Relaxed structures: R-3m RbHoO2(0001) on Pbcm TlF(001)

6 cells of RbHoO2(0001) on 2 of TlF(001), with [1-100] along [100]; the film is strained by +3.6% and +1.3% in the plane and −1.4% along its normal. The learned potential PET-MAD placed the film on the substrate, for up to three pairs of terminations. DFT then relaxed up to 6 Å on each side of the interface, with the rest of the substrate held and the rest of the film rigid, and the same atoms of each slab alone.

The interface (32 F, 18 Ho, 36 O, 18 Rb and 32 Tl atoms), relaxed in r2SCAN+rVV10:
136
Lattice="0 6.0459 0 -10.7111 0 0 0 0 53.76" pbc="T T F"
Tl -5.361 1.529 7.168
Tl -0.005 1.529 7.168
Tl -8.043 4.522 7.18
Tl -2.687 4.522 7.18
F -7.785 2.143 7.292
F -2.43 2.143 7.292
F -10.469 3.913 7.293
F -5.113 3.913 7.293
Tl -8.113 1.449 9.74
Tl -2.757 1.449 9.74
F -5.64 2.135 9.679
F -0.284 2.135 9.679
F -8.322 3.912 9.685
F -2.966 3.912 9.685
Tl -5.441 4.594 9.746
Tl -0.085 4.594 9.746
Tl -10.641 1.437 12.298
Tl -5.286 1.437 12.298
F -7.696 2.188 12.298
F -2.341 2.188 12.298
F -10.374 3.858 12.298
F -5.018 3.858 12.298
Tl -7.963 4.609 12.298
Tl -2.608 4.609 12.298
Tl -8.103 1.437 14.82
Tl -2.748 1.437 14.82
F -5.693 2.188 14.82
F -0.337 2.188 14.82
F -8.37 3.858 14.82
F -3.015 3.858 14.82
Tl -5.425 4.609 14.82
Tl -0.07 4.609 14.82
Tl -10.641 1.437 17.341
Tl -5.286 1.437 17.341
F -7.696 2.188 17.341
F -2.341 2.188 17.341
F -10.374 3.858 17.341
F -5.018 3.858 17.341
Tl -7.963 4.609 17.341
Tl -2.608 4.609 17.341
Tl -8.103 1.437 19.863
Tl -2.748 1.437 19.863
F -5.693 2.188 19.863
F -0.337 2.188 19.863
F -8.37 3.858 19.863
F -3.015 3.858 19.863
Tl -5.425 4.609 19.863
Tl -0.07 4.609 19.863
Tl -10.623 1.452 22.423
Tl -5.271 1.46 22.39
F -7.712 2.175 22.449
F -2.345 2.191 22.438
F -10.389 3.885 22.45
F -5.019 3.891 22.421
Tl -7.947 4.61 22.41
Tl -2.59 4.623 22.378
Tl -5.341 4.674 24.833
Tl -2.714 1.443 24.854
Tl -8.02 1.455 24.875
F -0.343 2.248 24.931
F -5.66 2.269 24.86
F -8.373 3.846 24.886
F -2.99 3.853 24.879
Tl -0.041 4.644 24.854
Rb -5.811 3.013 27.845
Rb -9.376 3.138 27.835
Rb -2.218 3.295 27.824
O -7.586 4.192 29.641
O -4.029 4.202 29.618
O -0.435 4.215 29.631
O -2.23 1.328 29.729
O -9.364 1.316 29.754
O -5.807 1.304 29.773
Ho -9.366 5.3 30.701
Ho -5.803 5.287 30.694
Ho -2.231 5.315 30.705
Ho -7.591 2.244 30.846
Ho -4.008 2.248 30.824
Ho -0.448 2.25 30.82
O -4.003 0.201 31.848
O -0.454 0.208 31.849
O -7.588 0.196 31.863
O -9.377 3.3 31.916
O -5.794 3.298 31.915
O -2.231 3.304 31.899
Rb -9.371 1.242 33.963
Rb -5.801 1.242 33.963
Rb -2.23 1.242 33.963
Rb -7.586 4.265 33.963
Rb -4.015 4.265 33.963
Rb -0.445 4.265 33.963
O -7.586 2.252 36.048
O -4.015 2.252 36.048
O -0.445 2.252 36.048
O -9.371 5.275 36.048
O -5.801 5.275 36.048
O -2.23 5.275 36.048
Ho -7.586 0.234 37.155
Ho -4.015 0.234 37.155
Ho -0.445 0.234 37.155
Ho -9.371 3.257 37.155
Ho -5.801 3.257 37.155
Ho -2.23 3.257 37.155
O -9.371 1.24 38.261
O -5.8 1.24 38.261
O -2.23 1.24 38.261
O -7.585 4.263 38.261
O -4.015 4.263 38.261
O -0.445 4.263 38.261
Rb -7.586 2.25 40.347
Rb -4.015 2.25 40.347
Rb -0.445 2.25 40.347
Rb -9.371 5.273 40.347
Rb -5.801 5.273 40.347
Rb -2.23 5.273 40.347
O -7.592 0.258 42.438
O -4.022 0.258 42.438
O -0.451 0.258 42.438
O -9.379 3.21 42.388
O -5.808 3.21 42.388
O -2.238 3.21 42.388
Ho -7.594 4.263 43.493
Ho -4.024 4.263 43.493
Ho -0.453 4.263 43.493
Ho -9.38 1.211 43.623
Ho -5.81 1.211 43.623
Ho -2.24 1.211 43.623
O -9.378 5.199 44.594
O -5.807 5.199 44.594
O -2.237 5.199 44.594
O -7.59 2.303 44.709
O -4.02 2.303 44.709
O -0.45 2.303 44.709
Rb -9.373 3.367 46.532
Rb -5.802 3.367 46.532
Rb -2.232 3.367 46.532

The strained slab of R-3m RbHoO2(0001) alone (18 Ho, 36 O and 18 Rb atoms), relaxed in r2SCAN+rVV10:
72
Lattice="0 6.0459 0 -10.7111 0 0 0 0 32" pbc="T T F"
Rb -9.362 3.171 6.713
Rb -5.791 3.169 6.713
Rb -2.221 3.169 6.713
O -7.577 4.219 8.458
O -4.006 4.219 8.458
O -0.437 4.22 8.458
O -9.362 1.339 8.588
O -5.792 1.339 8.588
O -2.222 1.339 8.588
Ho -9.363 5.327 9.549
Ho -5.792 5.326 9.549
Ho -2.222 5.326 9.549
Ho -7.577 2.268 9.681
Ho -4.007 2.268 9.681
Ho -0.436 2.268 9.681
O -7.577 0.221 10.693
O -4.007 0.221 10.693
O -0.436 0.221 10.693
O -9.362 3.324 10.752
O -5.792 3.324 10.752
O -2.222 3.324 10.752
Rb -9.362 1.263 12.81
Rb -5.792 1.263 12.81
Rb -2.222 1.263 12.81
Rb -7.577 4.286 12.81
Rb -4.007 4.286 12.81
Rb -0.436 4.286 12.81
O -7.577 2.273 14.895
O -4.007 2.273 14.895
O -0.436 2.273 14.895
O -9.362 5.296 14.895
O -5.792 5.296 14.895
O -2.222 5.296 14.895
Ho -7.577 0.255 16.002
Ho -4.007 0.255 16.002
Ho -0.436 0.255 16.002
Ho -9.362 3.278 16.002
Ho -5.792 3.278 16.002
Ho -2.222 3.278 16.002
O -9.362 1.261 17.108
O -5.792 1.261 17.108
O -2.221 1.261 17.108
O -7.577 4.284 17.108
O -4.007 4.284 17.108
O -0.436 4.284 17.108
Rb -7.577 2.271 19.194
Rb -4.007 2.271 19.194
Rb -0.436 2.271 19.194
Rb -9.362 5.294 19.194
Rb -5.792 5.294 19.194
Rb -2.222 5.294 19.194
O -9.37 3.231 21.235
O -5.8 3.231 21.235
O -2.229 3.231 21.235
O -7.583 0.279 21.285
O -4.013 0.279 21.285
O -0.443 0.279 21.285
Ho -7.585 4.283 22.34
Ho -4.015 4.283 22.34
Ho -0.445 4.283 22.34
Ho -9.372 1.232 22.47
Ho -5.801 1.232 22.47
Ho -2.231 1.232 22.47
O -9.369 5.22 23.441
O -5.799 5.22 23.441
O -2.228 5.22 23.441
O -7.582 2.324 23.556
O -4.011 2.324 23.556
O -0.441 2.324 23.556
Rb -9.364 3.388 25.379
Rb -5.794 3.388 25.379
Rb -2.223 3.388 25.379
